Relaxed surfaces of ThRu3C (Pm-3m)

Miller indices refer to the conventional cell with roughly a = 4.2 Å. A slab's termination, or an adsorbate's site, needn't be the most stable one. Unless it was free, the lattice is the bulk crystal's, which may come from another functional.

A (100) slab (4 C, 12 Ru and 4 Th atoms), relaxed in r2SCAN+rVV10 with the first 10 atoms held:
20
Lattice="4.1974 0 0 0 4.1974 0 0 0 30.3108" pbc="T T F"
Ru 2.099 0 12.007
Ru 0 2.099 12.007
C 2.099 2.099 12.007
Th 0 0 14.106
Ru 2.099 2.099 14.106
Ru 2.099 0 16.205
Ru 0 2.099 16.205
C 2.099 2.099 16.205
Th 0 0 18.303
Ru 2.099 2.099 18.303
C 2.099 2.099 7.775
Ru 2.099 0 7.925
Ru 0 2.099 7.925
Th 0 0 9.852
Ru 2.099 2.099 9.919
Ru 2.099 0 20.437
Ru 0 2.099 20.437
C 2.099 2.099 20.366
Ru 2.099 2.099 22.313
Th 0 0 22.624

A (111) slab (12 C, 36 Ru and 12 Th atoms), relaxed in r2SCAN+rVV10:
60
Lattice="5.936 0 0 0 10.2814 0 0 0 30.1602" pbc="T T F"
C 0 10.244 8.084
Th 0 3.483 8.889
Th 2.968 8.509 8.915
Ru 1.399 0.826 9.156
Ru 4.537 0.826 9.156
Ru 2.968 3.495 9.189
Ru 1.512 5.962 9.184
Ru 4.424 5.962 9.184
Ru 0 8.62 9.17
C 2.968 1.768 10.136
C 0 6.787 10.151
Ru 2.968 0.002 11.394
Ru 1.469 2.595 11.431
Ru 4.467 2.595 11.431
Ru 0 5.081 11.448
Ru 1.516 7.723 11.433
Ru 4.42 7.723 11.433
Th 0 0.002 11.491
Th 2.968 5.145 11.466
C 2.968 8.591 12.611
C 0 3.405 12.653
Th 2.968 1.712 13.842
Th 0 6.854 13.845
Ru 0 1.722 13.886
Ru 1.48 4.279 13.888
Ru 4.456 4.279 13.888
Ru 2.968 6.867 13.881
Ru 1.495 9.418 13.882
Ru 4.441 9.418 13.882
C 2.968 5.157 15.073
C 0 10.265 15.088
Ru 1.488 0.862 16.272
Ru 4.448 0.862 16.272
Th 0 3.429 16.318
Ru 2.968 3.419 16.274
Ru 1.473 6.004 16.279
Ru 4.463 6.004 16.279
Ru 0 8.555 16.279
Th 2.968 8.568 16.316
C 2.968 1.736 17.507
C 0 6.831 17.549
Ru 2.968 0.06 18.712
Ru 1.499 2.545 18.729
Ru 4.437 2.545 18.729
Th 2.968 5.139 18.669
Ru 1.452 7.699 18.727
Ru 4.484 7.699 18.727
Th 0 10.278 18.694
Ru 0 5.138 18.767
C 0 3.373 20.024
C 2.968 8.635 20.009
Ru 0 1.646 20.971
Ru 1.569 4.314 21.004
Ru 4.367 4.314 21.004
Ru 2.968 6.802 20.99
Ru 1.456 9.46 20.976
Ru 4.48 9.46 20.976
Th 0 6.913 21.245
Th 2.968 1.658 21.271
C 2.968 5.179 22.076

A (110) slab (10 C, 30 Ru and 10 Th atoms), relaxed in r2SCAN+rVV10:
50
Lattice="5.936 0 0 0 8.3948 0 0 0 30.46" pbc="T T F"
Ru 1.433 6.296 8.105
Ru 4.503 6.296 8.105
Th 0 0.018 9.199
C 2.968 2.099 9.207
Th 0 4.179 9.199
C 2.968 6.296 9.308
Ru 2.968 0.119 9.386
Ru 2.968 4.079 9.386
Ru 1.513 2.099 10.815
Ru 4.423 2.099 10.815
Ru 1.425 6.296 10.801
Ru 4.511 6.296 10.801
Ru 0 0.01 12.248
C 0 2.099 12.219
Ru 0 4.187 12.248
Th 2.968 4.199 12.251
C 0 6.296 12.278
Th 2.968 8.393 12.251
Ru 1.478 2.099 13.745
Ru 4.458 2.099 13.745
Ru 1.481 6.296 13.776
Ru 4.455 6.296 13.776
Th 0 0 15.23
Ru 2.968 0 15.23
C 2.968 2.099 15.211
Th 0 4.197 15.23
Ru 2.968 4.197 15.23
C 2.968 6.296 15.249
Ru 1.481 2.099 16.684
Ru 4.455 2.099 16.684
Ru 1.478 6.296 16.715
Ru 4.458 6.296 16.715
Th 2.968 0.002 18.209
C 0 2.099 18.182
Ru 0 4.207 18.212
Th 2.968 4.196 18.209
C 0 6.296 18.241
Ru 0 8.385 18.212
Ru 1.513 6.296 19.645
Ru 4.423 6.296 19.645
Ru 1.425 2.099 19.659
Ru 4.511 2.099 19.659
Ru 2.968 4.316 21.074
Ru 2.968 8.276 21.074
C 2.968 2.099 21.152
Th 0 4.215 21.261
C 2.968 6.296 21.253
Th 0 8.377 21.261
Ru 1.433 2.099 22.355
Ru 4.503 2.099 22.355

A (221) slab (16 C, 48 Ru and 16 Th atoms), relaxed in r2SCAN+rVV10:
80
Lattice="5.936 0 0 0 17.808 0 0 0 26.813" pbc="T T F"
Th 0 17.656 7.926
Ru 2.968 0.073 8.109
C 2.968 1.984 8.483
Ru 1.454 6.19 8.659
Ru 4.482 6.19 8.659
Ru 1.511 15.401 8.725
Ru 4.425 15.401 8.725
C 0 10.98 8.783
Th 0 3.866 9.055
Th 2.968 12.917 9.135
Ru 2.968 3.771 9.233
Ru 0 12.872 9.421
C 2.968 5.887 9.862
C 0 14.868 9.901
Ru 1.478 1.451 9.99
Ru 4.458 1.451 9.99
Ru 1.456 10.539 9.994
Ru 4.48 10.539 9.994
Th 0 7.935 10.298
Ru 2.968 7.887 10.519
Ru 0 16.841 10.702
Th 2.968 16.817 10.7
C 2.968 9.838 11.236
Ru 1.431 5.414 11.26
Ru 4.505 5.414 11.26
C 0 0.992 11.352
Ru 1.508 14.345 11.395
Ru 4.428 14.345 11.395
Ru 0 2.971 11.968
Th 2.968 2.963 11.999
Ru 2.968 11.901 11.99
Th 0 11.897 12.093
Ru 1.484 9.35 12.609
Ru 4.452 9.35 12.609
C 0 4.959 12.661
Ru 1.483 0.493 12.773
Ru 4.453 0.493 12.773
C 2.968 13.83 12.771
Th 2.968 6.924 13.312
Ru 0 6.955 13.288
Th 0 15.831 13.501
Ru 2.968 15.8 13.525
Ru 1.485 4.453 14.04
Ru 4.451 4.453 14.04
C 0 8.924 14.042
Ru 1.484 13.405 14.204
Ru 4.452 13.405 14.204
C 2.968 17.796 14.152
Th 2.968 10.857 14.72
Th 0 1.983 14.814
Ru 2.968 1.975 14.845
Ru 0 10.853 14.823
Ru 1.46 8.41 15.418
Ru 4.476 8.41 15.418
C 2.968 3.954 15.461
C 0 12.917 15.577
Ru 1.537 17.341 15.553
Ru 4.399 17.341 15.553
Th 0 5.937 16.113
Ru 2.968 5.914 16.111
Ru 0 14.867 16.294
Th 2.968 14.82 16.515
Ru 1.49 3.495 16.823
Ru 4.446 3.495 16.823
Ru 1.512 12.216 16.819
Ru 4.424 12.216 16.819
C 2.968 7.887 16.912
C 0 16.868 16.951
Ru 2.968 9.883 17.392
Ru 0 1.175 17.58
Th 0 9.837 17.678
Th 2.968 1.081 17.758
C 2.968 11.774 18.03
Ru 1.457 7.354 18.088
Ru 4.479 7.354 18.088
Ru 1.514 16.564 18.154
Ru 4.422 16.564 18.154
C 0 2.963 18.33
Ru 0 4.873 18.705
Th 2.968 5.099 18.887

A (211) slab (12 C, 36 Ru and 12 Th atoms), relaxed in r2SCAN+rVV10:
60
Lattice="5.936 0 0 0 14.5402 0 0 0 25.9014" pbc="T T F"
Ru 1.477 0.011 8.116
Ru 4.459 0.011 8.116
Th 0 2.324 8.542
C 0 13.336 8.629
Th 0 9.782 8.669
Ru 2.968 9.919 8.809
Ru 2.968 2.316 8.907
C 0 5.966 8.89
Ru 1.388 4.754 9.609
Ru 4.548 4.754 9.609
Ru 1.405 12.165 9.631
Ru 4.531 12.165 9.631
Th 2.968 7.279 10.043
Ru 0 7.248 10.324
C 2.968 3.624 10.36
C 2.968 11.029 10.368
Ru 0 0.016 10.489
Th 2.968 14.531 10.498
Ru 1.449 9.655 11.138
Ru 4.487 9.655 11.138
Ru 1.438 2.393 11.278
Ru 4.498 2.393 11.278
Ru 2.968 4.869 12.012
Th 0 4.832 12.114
C 0 8.509 12.06
Th 0 12.115 12.148
C 0 1.2 12.177
Ru 2.968 12.113 12.157
Ru 1.52 7.283 12.827
Ru 4.416 7.283 12.827
Ru 1.448 14.527 13.075
Ru 4.488 14.527 13.075
C 2.968 6.07 13.724
Ru 0 9.697 13.744
Th 2.968 2.438 13.787
Th 2.968 9.696 13.754
C 2.968 13.302 13.842
Ru 0 2.401 13.889
Ru 1.53 4.877 14.624
Ru 4.406 4.877 14.624
Ru 1.519 12.155 14.764
Ru 4.417 12.155 14.764
Th 0 7.28 15.403
Ru 2.968 7.254 15.413
C 0 3.646 15.542
C 0 10.781 15.534
Ru 2.968 0.022 15.578
Th 0 14.532 15.858
Ru 1.58 2.516 16.292
Ru 4.356 2.516 16.292
Ru 1.563 9.645 16.27
Ru 4.373 9.645 16.27
C 2.968 1.304 17.011
Ru 0 4.954 16.995
Ru 0 11.891 17.092
Th 2.968 12.029 17.232
C 2.968 8.475 17.273
Th 2.968 4.946 17.36
Ru 1.491 7.259 17.786
Ru 4.445 7.259 17.786
